Relaxed structures from a DFT study of S substituting for Ru at the coincidence interface of RuAl(110) with Ti-terminated TiN(111)

They can include metastable forms and reference structures, such as a clean host or a free molecule. Learned potentials proposed many of the starting structures, and made any amorphous part.

A periodic cell (Al78N63Ru77STi84), relaxed in r2SCAN with the first 68 atoms held:
303
Lattice="-2.9827 8.4365 0 -17.8964 -4.2182 0 0.049 0.2962 22.4024" pbc="T T T"
N -12.57 -0.913 18.349
N -15.535 -0.338 18.343
N -14.607 4.693 18.337
N -14.542 -3.151 18.364
N -17.485 -2.55 18.403
N -9.612 -1.518 18.416
N -18.515 0.248 18.357
N -7.617 0.705 18.439
N -10.617 1.309 18.4
N -13.598 1.882 18.378
N -16.556 2.457 18.387
N -19.497 3.048 18.406
N -8.658 3.514 18.415
N -11.647 4.104 18.364
N -3.623 5.074 18.389
N -6.622 5.694 18.447
N -4.571 7.875 18.431
N -4.587 0.071 18.464
N -2.596 2.283 18.455
N -5.631 2.909 18.454
N -9.627 6.313 18.472
Ti -12.896 -2.577 19.523
Ti -15.791 -1.997 19.533
Ti -11.995 2.434 19.497
Ti -0.883 2.808 19.515
Ti -14.958 3.036 19.514
Ti -12.997 5.222 19.54
Ti -4.922 6.165 19.546
Ti -7.98 -0.923 19.558
Ti -10.929 -0.317 19.562
Ti -13.887 0.222 19.587
Ti -2.849 0.608 19.623
Ti -16.855 0.752 19.596
Ti -5.904 1.201 19.615
Ti -8.972 1.828 19.593
Ti -3.946 3.429 19.582
Ti -17.883 3.623 19.553
Ti -7.011 4.033 19.61
Ti -10.038 4.619 19.611
Ti -1.94 5.539 19.564
Ti -7.95 6.827 19.589
Ti -2.895 8.449 19.572
Ru -15.34 4.634 21.64
Ru -18.453 4.808 21.649
Ru -12.335 0.42 21.672
Ru -9.36 0.365 21.673
Ru -15.378 0.53 21.69
Ru -18.414 0.641 21.697
Ru -0.652 0.641 21.748
Ru -12.19 4.625 21.726
Ru -3.452 4.836 21.716
Ru -6.486 0.363 21.788
Ru -9.165 4.659 21.817
Ru -6.302 4.822 21.774
Al -10.859 -1.746 21.929
Al -13.932 -1.593 21.899
Al -17.003 -1.483 21.92
Ru -3.638 0.549 21.852
Al -13.752 2.548 21.922
Al -10.732 2.527 21.921
Al -16.845 2.63 21.941
Al -7.798 2.546 21.99
Al -4.996 2.647 22.024
Al -2.088 2.718 21.974
Al -19.919 2.755 21.967
Al -10.791 6.669 22.092
Al -4.99 6.977 22.1
Al -7.888 6.814 22.215
Al -16.964 -3.955 1.529
Ru -15.456 -1.885 1.53
Ru -12.431 -1.94 1.522
Al -16.945 0.243 1.501
Al -13.917 0.184 1.486
Al -10.918 0.152 1.506
Ru -15.406 2.305 1.538
Al -16.926 4.431 1.484
Al -13.898 4.376 1.502
Al -2.044 4.481 1.539
Ru -9.439 -1.968 1.601
Ru -18.454 -1.844 1.583
Al -7.97 0.169 1.597
Al -2.06 0.266 1.616
Ru -12.393 2.268 1.554
Ru -9.426 2.274 1.598
Ru -6.475 2.307 1.641
Ru -18.435 2.357 1.557
Ru -3.522 2.353 1.629
Al -10.897 4.362 1.599
Al -4.982 4.449 1.617
Ru -3.519 6.597 1.635
Al -5.032 0.214 1.669
Al -7.917 4.401 1.661
Ru -9.452 6.487 1.732
Ru -6.471 6.561 1.737
Al -13.936 -1.913 3.633
Ru -18.439 0.218 3.634
Ru -15.439 0.198 3.595
Ru -12.438 0.188 3.609
Ru -18.42 4.43 3.623
Ru -15.429 4.41 3.615
Al -16.944 -1.9 3.672
Al -10.957 -1.922 3.683
Ru -9.463 0.184 3.671
Ru -6.501 0.193 3.74
Ru -3.521 0.216 3.741
Ru -0.535 0.222 3.682
Al -19.915 2.328 3.718
Al -16.932 2.314 3.654
Al -13.936 2.298 3.653
Al -10.946 2.297 3.703
Al -2.033 2.325 3.733
Ru -12.451 4.397 3.665
Ru -9.464 4.403 3.733
Ru -6.482 4.423 3.746
Ru -3.515 4.441 3.7
Al -7.976 2.303 3.757
Al -5.007 2.318 3.768
Al -10.977 6.513 3.777
Al -7.982 6.527 3.831
Al -4.991 6.542 3.803
Ru -15.426 -1.928 5.734
Al -16.937 0.181 5.68
Al -13.959 0.199 5.667
Al -10.961 0.211 5.727
Al -19.898 4.409 5.744
Al -16.927 4.407 5.726
Ru -18.434 -1.929 5.82
Ru -12.457 -1.903 5.765
Ru -9.491 -1.897 5.837
Al -7.998 0.21 5.824
Al -2.028 0.195 5.815
Ru -18.421 2.295 5.79
Ru -15.453 2.303 5.753
Ru -12.474 2.322 5.775
Ru -9.489 2.327 5.841
Al -13.963 4.423 5.753
Al -10.992 4.428 5.807
Al -5.006 4.417 5.842
Al -2.042 4.403 5.763
Al -5.015 0.198 5.858
Ru -6.507 2.313 5.885
Ru -3.525 2.295 5.862
Al -8.001 4.425 5.851
Ru -9.498 6.535 5.894
Ru -6.5 6.523 5.896
Ru -3.504 6.519 5.854
Al -16.88 -1.971 7.824
Al -13.933 -1.924 7.832
Ru -18.422 0.134 7.825
Ru -15.465 0.161 7.766
Ru -12.487 0.242 7.768
Al -14.018 2.331 7.849
Al -10.986 -1.879 7.913
Ru -0.499 0.128 7.896
Ru -9.516 0.254 7.902
Al -19.897 2.213 7.936
Al -16.94 2.282 7.882
Al -11.039 2.365 7.91
Ru -18.426 4.383 7.875
Ru -15.465 4.423 7.872
Ru -3.515 4.364 7.933
Ru -12.51 4.455 7.916
Ru -6.523 0.22 7.977
Ru -3.502 0.167 7.963
Al -2.024 2.246 7.967
Al -8.039 2.344 8
Al -5.021 2.288 8.006
Ru -6.534 4.414 7.966
Ru -9.541 4.453 7.956
Al -8.016 6.535 8.017
Al -5.003 6.476 7.993
Al -11.017 6.57 8.002
Al -13.995 0.221 9.698
Al -16.881 0.079 9.763
Al -11.102 0.344 9.811
Al -19.759 4.074 9.887
Al -2.032 4.254 9.915
Al -16.89 4.364 9.89
Al -14.072 4.492 9.933
Al -1.955 0.075 9.958
Al -4.978 0.161 10.009
Al -8.041 0.329 9.974
Al -5.047 4.395 9.972
Al -11.138 4.491 9.998
Al -8.126 4.46 9.994
Ru -15.273 -1.949 10.095
Ru -12.448 -1.776 10.105
Ru -12.705 2.367 10.101
Ru -9.538 -1.769 10.244
Ru -18.394 2.043 10.179
Ru -15.554 2.23 10.153
Ru -3.507 2.216 10.242
Ru -9.692 2.381 10.184
Ru -3.489 6.408 10.194
Ru -6.506 6.482 10.222
Ru -9.544 6.592 10.246
Ru -6.557 2.382 10.264
S -17.58 -2.351 10.712
Ti -12.916 -2.591 12.303
Ti -13.853 0.233 12.332
Ti -11.787 2.439 12.299
Ti -14.807 3.022 12.317
Ti -12.849 5.223 12.32
Ti -1.982 5.743 12.316
Ti -4.977 6.309 12.316
Ti -7.948 6.83 12.332
Ti -7.909 -1.064 12.356
Ti -10.843 -0.453 12.351
Ti -3.075 0.616 12.372
Ti -16.872 0.927 12.382
Ti -5.944 1.209 12.393
Ti -8.829 1.843 12.368
Ti -1.038 2.83 12.366
Ti -3.938 3.447 12.354
Ti -17.862 3.627 12.363
Ti -6.876 4.026 12.4
Ti -9.839 4.623 12.414
Ti -3.044 8.492 12.414
Ti -15.911 -1.968 12.451
N -12.188 0.745 13.446
N -11.218 -2.083 13.475
N -14.211 -1.44 13.488
N -17.241 -0.802 13.492
N -9.228 0.143 13.496
N -1.355 1.18 13.513
N -15.182 1.365 13.484
N -18.205 1.982 13.529
N -13.163 3.543 13.506
N -2.32 4.021 13.491
N -16.188 4.146 13.474
N -5.271 4.603 13.521
N -19.217 4.772 13.492
N -8.233 5.175 13.538
N -11.21 5.749 13.515
N -6.278 -0.461 13.561
N -4.302 1.78 13.552
N -7.221 2.368 13.577
N -10.18 2.954 13.551
N -3.311 6.805 13.551
N -6.296 7.396 13.57
Ti -14.553 -3.142 14.676
Ti -17.554 -2.513 14.724
Ti -9.562 -1.54 14.701
Ti -12.561 -0.931 14.676
Ti -15.554 -0.304 14.701
Ti -18.55 0.298 14.687
Ti -7.604 0.682 14.741
Ti -10.554 1.277 14.691
Ti -13.524 1.866 14.663
Ti -2.629 2.294 14.712
Ti -16.517 2.493 14.69
Ti -19.516 3.115 14.709
Ti -11.553 4.096 14.726
Ti -14.552 4.7 14.679
Ti -3.628 5.131 14.709
Ti -6.604 5.715 14.724
Ti -9.569 6.3 14.732
Ti -4.624 7.947 14.732
Ti -4.637 0.087 14.769
Ti -5.598 2.9 14.759
Ti -8.562 3.503 14.765
N -12.889 -2.604 15.917
N -15.874 -2.002 15.937
N -10.907 -0.387 15.938
N -13.886 0.211 15.92
N -16.874 0.811 15.937
N -11.901 2.417 15.937
N -14.883 3.015 15.921
N -17.868 3.622 15.938
N -12.899 5.237 15.937
N -7.926 -0.987 15.981
N -2.967 0.625 15.991
N -5.943 1.228 16.007
N -8.921 1.823 15.979
N -0.974 2.826 15.956
N -3.955 3.435 15.978
N -6.937 4.045 15.999
N -9.919 4.644 15.982
N -1.965 5.638 15.954
N -4.948 6.252 15.981
N -7.929 6.851 16.005
N -2.96 8.451 15.962
Ti -11.235 -2.056 17.172
Ti -14.209 -1.464 17.152
Ti -17.202 -0.872 17.177
Ti -6.279 -0.448 17.241
Ti -9.275 0.165 17.215
Ti -12.255 0.76 17.185
Ti -1.29 1.138 17.231
Ti -15.216 1.348 17.194
Ti -18.195 1.921 17.198
Ti -7.267 2.356 17.24
Ti -10.268 2.963 17.19
Ti -13.261 3.558 17.151
Ti -2.309 3.942 17.204
Ti -16.226 4.161 17.161
Ti -5.301 4.565 17.238
Ti -19.191 4.758 17.2
Ti -11.265 5.781 17.225
Ti -3.272 6.756 17.211
Ti -6.264 7.378 17.247
Ti -4.265 1.757 17.27
Ti -8.293 5.194 17.257

A periodic cell (Al78N63Ru77STi84), relaxed in r2SCAN with the first 68 atoms held:
303
Lattice="-2.9827 8.4365 0 -17.8964 -4.2182 0 0.049 0.2962 22.4024" pbc="T T T"
N -12.57 -0.913 18.349
N -15.535 -0.338 18.343
N -14.607 4.693 18.337
N -14.542 -3.151 18.364
N -17.485 -2.55 18.403
N -9.612 -1.518 18.416
N -18.515 0.248 18.357
N -7.617 0.705 18.439
N -10.617 1.309 18.4
N -13.598 1.882 18.378
N -16.556 2.457 18.387
N -19.497 3.048 18.406
N -8.658 3.514 18.415
N -11.647 4.104 18.364
N -3.623 5.074 18.389
N -6.622 5.694 18.447
N -4.571 7.875 18.431
N -4.587 0.071 18.464
N -2.596 2.283 18.455
N -5.631 2.909 18.454
N -9.627 6.313 18.472
Ti -12.896 -2.577 19.523
Ti -15.791 -1.997 19.533
Ti -11.995 2.434 19.497
Ti -0.883 2.808 19.515
Ti -14.958 3.036 19.514
Ti -12.997 5.222 19.54
Ti -4.922 6.165 19.546
Ti -7.98 -0.923 19.558
Ti -10.929 -0.317 19.562
Ti -13.887 0.222 19.587
Ti -2.849 0.608 19.623
Ti -16.855 0.752 19.596
Ti -5.904 1.201 19.615
Ti -8.972 1.828 19.593
Ti -3.946 3.429 19.582
Ti -17.883 3.623 19.553
Ti -7.011 4.033 19.61
Ti -10.038 4.619 19.611
Ti -1.94 5.539 19.564
Ti -7.95 6.827 19.589
Ti -2.895 8.449 19.572
Ru -15.34 4.634 21.64
Ru -18.453 4.808 21.649
Ru -12.335 0.42 21.672
Ru -9.36 0.365 21.673
Ru -15.378 0.53 21.69
Ru -18.414 0.641 21.697
Ru -0.652 0.641 21.748
Ru -12.19 4.625 21.726
Ru -3.452 4.836 21.716
Ru -6.486 0.363 21.788
Ru -9.165 4.659 21.817
Ru -6.302 4.822 21.774
Al -10.859 -1.746 21.929
Al -13.932 -1.593 21.899
Al -17.003 -1.483 21.92
Ru -3.638 0.549 21.852
Al -13.752 2.548 21.922
Al -10.732 2.527 21.921
Al -16.845 2.63 21.941
Al -7.798 2.546 21.99
Al -4.996 2.647 22.024
Al -2.088 2.718 21.974
Al -19.919 2.755 21.967
Al -10.791 6.669 22.092
Al -4.99 6.977 22.1
Al -7.888 6.814 22.215
Al -16.956 -3.949 1.529
Ru -15.447 -1.877 1.527
Ru -12.426 -1.932 1.524
Al -16.936 0.249 1.501
Al -13.91 0.19 1.488
Al -10.911 0.159 1.506
Ru -15.4 2.312 1.538
Al -16.919 4.438 1.485
Al -13.891 4.384 1.503
Al -2.034 4.488 1.539
Ru -9.432 -1.958 1.599
Ru -18.446 -1.839 1.582
Al -7.962 0.179 1.598
Al -2.048 0.274 1.621
Ru -12.387 2.275 1.554
Ru -9.419 2.282 1.596
Ru -6.468 2.318 1.642
Ru -18.427 2.366 1.557
Ru -3.515 2.36 1.63
Al -10.89 4.369 1.597
Al -4.973 4.457 1.62
Ru -3.511 6.603 1.637
Al -5.023 0.224 1.673
Al -7.908 4.41 1.66
Ru -9.445 6.498 1.731
Ru -6.464 6.573 1.739
Al -13.928 -1.899 3.64
Ru -18.421 0.228 3.633
Ru -15.423 0.215 3.598
Ru -12.424 0.2 3.61
Ru -18.405 4.442 3.628
Ru -15.418 4.424 3.616
Al -16.914 -1.886 3.659
Al -10.942 -1.909 3.679
Ru -9.45 0.199 3.67
Ru -6.487 0.213 3.74
Ru -3.503 0.232 3.746
Ru -0.511 0.234 3.686
Al -19.897 2.34 3.72
Al -16.919 2.327 3.654
Al -13.921 2.314 3.654
Al -10.932 2.312 3.701
Al -2.019 2.337 3.733
Ru -12.435 4.411 3.664
Ru -9.452 4.422 3.73
Ru -6.469 4.446 3.746
Ru -3.493 4.454 3.7
Al -7.966 2.322 3.751
Al -4.989 2.337 3.773
Al -10.963 6.531 3.774
Al -7.968 6.548 3.834
Al -4.972 6.56 3.809
Al -16.921 0.205 5.691
Al -13.935 0.216 5.669
Al -10.941 0.231 5.726
Al -16.912 4.428 5.731
Al -13.94 4.441 5.747
Ru -18.377 -1.915 5.781
Ru -15.415 -1.907 5.752
Ru -12.433 -1.886 5.761
Ru -9.47 -1.876 5.833
Al -7.978 0.234 5.824
Al -1.982 0.216 5.816
Ru -18.398 2.306 5.794
Ru -15.434 2.323 5.755
Ru -12.452 2.342 5.774
Ru -9.469 2.351 5.84
Al -19.881 4.414 5.77
Al -5 4.439 5.831
Al -1.988 4.414 5.768
Al -10.969 4.451 5.805
Al -7.984 4.459 5.849
Al -5.001 0.234 5.859
Ru -6.498 2.343 5.875
Ru -3.502 2.324 5.879
Ru -3.473 6.53 5.863
Ru -9.482 6.564 5.891
Ru -6.48 6.563 5.901
Al -13.894 -1.898 7.83
Ru -15.434 0.191 7.764
Ru -12.455 0.263 7.772
Al -13.991 2.353 7.846
Al -16.861 -1.951 7.877
Al -10.957 -1.855 7.906
Ru -18.383 0.151 7.863
Ru -0.484 0.174 7.937
Ru -9.491 0.28 7.9
Al -16.923 2.308 7.884
Al -1.917 2.28 7.873
Al -11.013 2.392 7.909
Ru -18.383 4.401 7.879
Ru -15.43 4.447 7.864
Ru -3.486 4.404 7.913
Ru -12.481 4.479 7.911
Ru -3.465 0.216 7.967
Ru -6.496 0.261 7.981
Al -19.855 2.283 7.953
Al -5.029 2.336 8
Al -8.019 2.378 7.994
Ru -9.516 4.487 7.956
Ru -6.511 4.458 7.962
Al -4.971 6.51 7.991
Al -10.991 6.601 7.998
Al -8 6.578 8.015
Al -13.957 0.24 9.695
Al -16.841 0.094 9.807
Al -11.059 0.383 9.818
Al -19.758 4.327 9.941
Al -16.843 4.414 9.889
Al -1.872 4.375 9.884
Al -14.046 4.506 9.924
Al -1.801 -0.022 10
Al -8.033 0.348 9.976
Al -4.986 0.252 10.001
Al -5.094 4.442 9.966
Al -11.116 4.526 9.995
Al -8.105 4.525 10.001
Ru -15.223 -1.931 10.055
Ru -12.377 -1.746 10.123
Ru -15.537 2.236 10.138
Ru -12.682 2.393 10.095
Ru -18.159 -2.012 10.184
Ru -9.509 -1.753 10.239
Ru -18.378 2.247 10.19
Ru -9.668 2.425 10.182
Ru -3.427 6.317 10.215
Ru -9.522 6.637 10.237
Ru -6.49 6.584 10.213
Ru -6.581 2.411 10.27
S -2.646 2.191 10.706
Ti -12.946 -2.583 12.299
Ti -15.997 -1.993 12.295
Ti -13.881 0.228 12.322
Ti -11.8 2.439 12.301
Ti -14.822 3.021 12.305
Ti -17.887 3.627 12.338
Ti -12.867 5.227 12.321
Ti -4.973 6.301 12.313
Ti -7.957 6.838 12.319
Ti -7.935 -1.066 12.351
Ti -10.875 -0.456 12.354
Ti -3.059 0.596 12.446
Ti -16.91 0.882 12.37
Ti -6.003 1.184 12.396
Ti -8.847 1.838 12.368
Ti -1.003 2.845 12.442
Ti -3.937 3.413 12.372
Ti -6.875 4.016 12.399
Ti -9.845 4.622 12.419
Ti -1.985 5.727 12.36
Ti -3.036 8.455 12.415
N -12.209 0.743 13.441
N -11.236 -2.085 13.475
N -14.261 -1.451 13.453
N -17.234 -0.818 13.514
N -9.246 0.138 13.497
N -1.35 1.161 13.539
N -15.21 1.361 13.468
N -4.319 1.765 13.537
N -18.205 1.979 13.529
N -10.191 2.953 13.55
N -13.178 3.541 13.499
N -2.328 4.004 13.53
N -16.201 4.146 13.461
N -5.27 4.594 13.51
N -19.229 4.771 13.47
N -8.235 5.173 13.529
N -11.22 5.745 13.515
N -6.289 -0.474 13.568
N -7.237 2.366 13.583
N -3.316 6.795 13.558
N -6.298 7.37 13.578
Ti -14.58 -3.136 14.647
Ti -17.549 -2.53 14.706
Ti -9.574 -1.545 14.7
Ti -12.569 -0.93 14.675
Ti -15.566 -0.32 14.673
Ti -18.561 0.306 14.723
Ti -7.62 0.675 14.747
Ti -10.57 1.276 14.689
Ti -13.537 1.862 14.657
Ti -16.527 2.491 14.678
Ti -5.591 2.88 14.742
Ti -19.517 3.112 14.715
Ti -11.566 4.094 14.725
Ti -14.564 4.699 14.674
Ti -3.632 5.121 14.705
Ti -6.618 5.703 14.728
Ti -9.573 6.296 14.73
Ti -4.636 0.092 14.76
Ti -2.646 2.292 14.756
Ti -8.57 3.5 14.764
Ti -4.624 7.919 14.757
N -12.902 -2.606 15.908
N -15.876 -2.005 15.927
N -10.92 -0.391 15.935
N -13.896 0.208 15.912
N -16.875 0.808 15.933
N -11.911 2.414 15.934
N -14.89 3.014 15.916
N -17.869 3.624 15.935
N -12.908 5.235 15.937
N -7.934 -0.991 15.981
N -2.971 0.618 15.999
N -5.95 1.223 16.008
N -8.929 1.821 15.978
N -0.973 2.819 15.965
N -3.963 3.427 15.982
N -6.939 4.038 15.997
N -9.924 4.642 15.981
N -1.97 5.637 15.963
N -4.953 6.242 15.987
N -7.932 6.845 16.003
N -2.96 8.446 15.966
Ti -14.211 -1.466 17.145
Ti -13.264 3.557 17.149
Ti -11.24 -2.058 17.171
Ti -17.203 -0.875 17.174
Ti -6.28 -0.453 17.24
Ti -9.281 0.164 17.214
Ti -12.259 0.759 17.184
Ti -1.289 1.137 17.234
Ti -15.22 1.345 17.19
Ti -18.194 1.923 17.202
Ti -7.271 2.358 17.241
Ti -10.271 2.961 17.189
Ti -2.311 3.942 17.215
Ti -16.229 4.162 17.156
Ti -5.303 4.563 17.233
Ti -19.191 4.756 17.198
Ti -11.267 5.781 17.223
Ti -3.268 6.753 17.218
Ti -6.267 7.377 17.245
Ti -4.271 1.752 17.277
Ti -8.297 5.192 17.263

A periodic cell (Al78N63Ru77STi84), relaxed in r2SCAN with the first 68 atoms held:
303
Lattice="-2.9827 8.4365 0 -17.8964 -4.2182 0 0.049 0.2962 22.4024" pbc="T T T"
N -12.57 -0.913 18.349
N -15.535 -0.338 18.343
N -14.607 4.693 18.337
N -14.542 -3.151 18.364
N -17.485 -2.55 18.403
N -9.612 -1.518 18.416
N -18.515 0.248 18.357
N -7.617 0.705 18.439
N -10.617 1.309 18.4
N -13.598 1.882 18.378
N -16.556 2.457 18.387
N -19.497 3.048 18.406
N -8.658 3.514 18.415
N -11.647 4.104 18.364
N -3.623 5.074 18.389
N -6.622 5.694 18.447
N -4.571 7.875 18.431
N -4.587 0.071 18.464
N -2.596 2.283 18.455
N -5.631 2.909 18.454
N -9.627 6.313 18.472
Ti -12.896 -2.577 19.523
Ti -15.791 -1.997 19.533
Ti -11.995 2.434 19.497
Ti -0.883 2.808 19.515
Ti -14.958 3.036 19.514
Ti -12.997 5.222 19.54
Ti -4.922 6.165 19.546
Ti -7.98 -0.923 19.558
Ti -10.929 -0.317 19.562
Ti -13.887 0.222 19.587
Ti -2.849 0.608 19.623
Ti -16.855 0.752 19.596
Ti -5.904 1.201 19.615
Ti -8.972 1.828 19.593
Ti -3.946 3.429 19.582
Ti -17.883 3.623 19.553
Ti -7.011 4.033 19.61
Ti -10.038 4.619 19.611
Ti -1.94 5.539 19.564
Ti -7.95 6.827 19.589
Ti -2.895 8.449 19.572
Ru -15.34 4.634 21.64
Ru -18.453 4.808 21.649
Ru -12.335 0.42 21.672
Ru -9.36 0.365 21.673
Ru -15.378 0.53 21.69
Ru -18.414 0.641 21.697
Ru -0.652 0.641 21.748
Ru -12.19 4.625 21.726
Ru -3.452 4.836 21.716
Ru -6.486 0.363 21.788
Ru -9.165 4.659 21.817
Ru -6.302 4.822 21.774
Al -10.859 -1.746 21.929
Al -13.932 -1.593 21.899
Al -17.003 -1.483 21.92
Ru -3.638 0.549 21.852
Al -13.752 2.548 21.922
Al -10.732 2.527 21.921
Al -16.845 2.63 21.941
Al -7.798 2.546 21.99
Al -4.996 2.647 22.024
Al -2.088 2.718 21.974
Al -19.919 2.755 21.967
Al -10.791 6.669 22.092
Al -4.99 6.977 22.1
Al -7.888 6.814 22.215
Al -16.951 -3.958 1.531
Ru -15.444 -1.888 1.532
Ru -12.421 -1.944 1.523
Al -10.902 0.147 1.506
Al -16.934 0.239 1.502
Al -13.905 0.179 1.488
Ru -15.394 2.301 1.539
Al -16.913 4.428 1.485
Al -13.885 4.372 1.502
Al -2.026 4.478 1.542
Ru -9.423 -1.972 1.597
Ru -18.44 -1.848 1.586
Al -7.947 0.166 1.592
Al -2.04 0.262 1.623
Ru -12.379 2.261 1.551
Ru -9.408 2.267 1.595
Ru -6.455 2.304 1.641
Ru -3.505 2.348 1.632
Ru -18.422 2.355 1.558
Al -10.877 4.356 1.592
Al -4.959 4.447 1.618
Ru -3.504 6.593 1.636
Al -5.008 0.211 1.674
Al -7.893 4.397 1.655
Ru -9.434 6.484 1.731
Ru -6.454 6.559 1.737
Al -13.917 -1.922 3.642
Ru -18.412 0.211 3.643
Ru -15.419 0.194 3.596
Ru -12.411 0.173 3.606
Ru -18.398 4.424 3.629
Ru -15.407 4.402 3.613
Al -16.914 -1.905 3.677
Al -10.924 -1.934 3.675
Ru -9.422 0.174 3.659
Ru -6.462 0.189 3.738
Ru -0.502 0.218 3.692
Al -19.887 2.322 3.719
Al -16.911 2.308 3.654
Al -13.904 2.29 3.651
Al -10.913 2.285 3.697
Al -7.936 2.297 3.749
Al -2 2.318 3.74
Ru -12.416 4.387 3.655
Ru -9.425 4.395 3.72
Ru -6.443 4.42 3.745
Ru -3.478 4.433 3.707
Ru -3.484 0.211 3.752
Al -4.97 2.313 3.775
Al -10.94 6.505 3.772
Al -7.944 6.523 3.83
Al -4.955 6.538 3.805
Al -16.905 0.175 5.704
Al -13.936 0.184 5.653
Al -10.888 0.197 5.696
Ru -15.419 2.294 5.744
Al -16.895 4.397 5.731
Al -13.925 4.4 5.728
Ru -18.382 -1.939 5.82
Ru -15.402 -1.937 5.755
Ru -12.409 -1.926 5.755
Ru -9.44 -1.913 5.823
Al -7.943 0.196 5.816
Al -1.971 0.185 5.833
Ru -18.39 2.279 5.796
Ru -12.422 2.298 5.776
Ru -9.426 2.316 5.826
Al -19.865 4.396 5.771
Al -10.929 4.408 5.781
Al -7.95 4.422 5.842
Al -4.956 4.407 5.847
Al -1.981 4.391 5.791
Al -4.968 0.195 5.865
Ru -6.456 2.309 5.886
Ru -3.47 2.29 5.877
Ru -9.447 6.53 5.886
Ru -6.449 6.523 5.901
Ru -3.456 6.504 5.865
Ru -12.406 0.196 7.712
Al -13.876 -1.968 7.816
Ru -15.399 0.167 7.783
Al -13.946 2.301 7.822
Al -16.843 -1.985 7.888
Al -10.913 -1.901 7.906
Ru -18.362 0.119 7.875
Ru -0.447 0.127 7.924
Ru -9.442 0.236 7.886
Al -16.91 2.265 7.863
Al -10.955 2.345 7.888
Ru -18.359 4.362 7.879
Ru -15.387 4.384 7.877
Ru -12.447 4.434 7.873
Ru -9.476 4.44 7.94
Ru -6.46 0.222 7.983
Ru -3.443 0.171 7.978
Al -19.842 2.235 7.968
Al -1.939 2.24 7.98
Al -7.973 2.337 7.994
Al -4.955 2.291 8.02
Ru -6.47 4.42 7.959
Ru -3.448 4.365 7.95
Al -7.963 6.537 8.014
Al -4.939 6.481 8.003
Al -10.944 6.558 7.992
Al -13.902 0.065 9.625
Al -16.841 0.006 9.83
Al -10.972 0.323 9.785
Al -19.744 4.284 9.94
Al -1.907 4.269 9.948
Al -16.817 4.375 9.894
Al -11.063 4.443 9.947
Al -13.994 4.515 9.901
Al -1.844 0.065 9.996
Al -4.912 0.183 10.017
Al -7.982 0.309 9.981
Al -4.991 4.395 9.969
Al -8.061 4.475 9.981
Ru -15.208 -2.002 10.069
Ru -12.328 -1.756 10.133
Ru -15.589 2.187 10.116
Ru -18.203 -2.072 10.171
Ru -9.439 -1.869 10.24
Ru -18.366 2.173 10.194
Ru -9.595 2.375 10.161
Ru -3.416 6.375 10.215
Ru -6.45 6.497 10.219
Ru -9.482 6.596 10.241
Ru -3.378 2.222 10.268
Ru -6.48 2.382 10.261
S -13.366 2.05 10.713
Ti -12.967 -2.572 12.306
Ti -16.009 -1.976 12.303
Ti -13.92 0.269 12.32
Ti -1.045 2.83 12.344
Ti -17.911 3.641 12.335
Ti -2.007 5.738 12.347
Ti -4.984 6.302 12.316
Ti -7.953 6.83 12.325
Ti -7.921 -1.058 12.365
Ti -10.859 -0.444 12.357
Ti -3.06 0.615 12.378
Ti -16.938 0.904 12.381
Ti -5.951 1.199 12.389
Ti -8.837 1.834 12.372
Ti -11.808 2.441 12.359
Ti -14.871 3.071 12.385
Ti -3.953 3.431 12.36
Ti -6.88 4.022 12.401
Ti -9.866 4.624 12.386
Ti -12.889 5.281 12.359
Ti -3.064 8.472 12.399
N -12.222 0.754 13.448
N -16.27 -3.653 13.465
N -11.262 -2.064 13.49
N -14.275 -1.443 13.459
N -17.274 -0.811 13.491
N -9.24 0.146 13.498
N -1.372 1.173 13.514
N -15.229 1.379 13.493
N -18.229 1.991 13.532
N -10.193 2.963 13.537
N -13.199 3.559 13.518
N -2.344 4.01 13.509
N -16.234 4.176 13.484
N -5.283 4.597 13.523
N -8.245 5.17 13.527
N -11.219 5.755 13.524
N -6.283 -0.468 13.564
N -4.31 1.77 13.55
N -7.229 2.365 13.57
N -3.328 6.811 13.557
N -6.304 7.391 13.57
Ti -14.59 -3.135 14.647
Ti -17.57 -2.513 14.69
Ti -9.577 -1.526 14.712
Ti -12.574 -0.914 14.673
Ti -15.587 -0.311 14.676
Ti -18.577 0.305 14.706
Ti -7.613 0.68 14.743
Ti -10.567 1.283 14.696
Ti -13.551 1.874 14.688
Ti -2.647 2.297 14.723
Ti -16.551 2.506 14.689
Ti -19.534 3.121 14.71
Ti -11.573 4.098 14.725
Ti -14.571 4.722 14.696
Ti -3.646 5.134 14.714
Ti -6.614 5.71 14.725
Ti -9.576 6.294 14.729
Ti -4.636 7.932 14.748
Ti -4.644 0.084 14.768
Ti -5.611 2.895 14.758
Ti -8.583 3.5 14.755
N -12.914 -2.594 15.914
N -15.889 -1.997 15.924
N -10.925 -0.383 15.938
N -13.909 0.214 15.915
N -16.888 0.811 15.932
N -11.914 2.421 15.938
N -14.901 3.022 15.926
N -17.883 3.631 15.939
N -12.91 5.243 15.943
N -7.931 -0.986 15.982
N -2.973 0.624 15.993
N -5.949 1.226 16.007
N -8.929 1.825 15.978
N -0.981 2.825 15.957
N -3.967 3.432 15.983
N -6.948 4.043 15.996
N -9.927 4.643 15.979
N -1.976 5.64 15.959
N -4.961 6.249 15.987
N -7.936 6.849 16.004
N -2.969 8.455 15.961
Ti -14.216 -1.46 17.144
Ti -11.242 -2.054 17.175
Ti -17.211 -0.874 17.173
Ti -6.283 -0.45 17.241
Ti -9.282 0.166 17.214
Ti -12.261 0.762 17.186
Ti -1.292 1.141 17.229
Ti -15.224 1.347 17.194
Ti -18.2 1.923 17.2
Ti -7.271 2.357 17.24
Ti -10.272 2.965 17.191
Ti -13.268 3.561 17.158
Ti -2.314 3.941 17.208
Ti -16.234 4.164 17.162
Ti -5.304 4.565 17.238
Ti -19.196 4.761 17.195
Ti -11.27 5.782 17.222
Ti -3.273 6.755 17.214
Ti -6.267 7.378 17.244
Ti -4.269 1.754 17.271
Ti -8.295 5.194 17.258
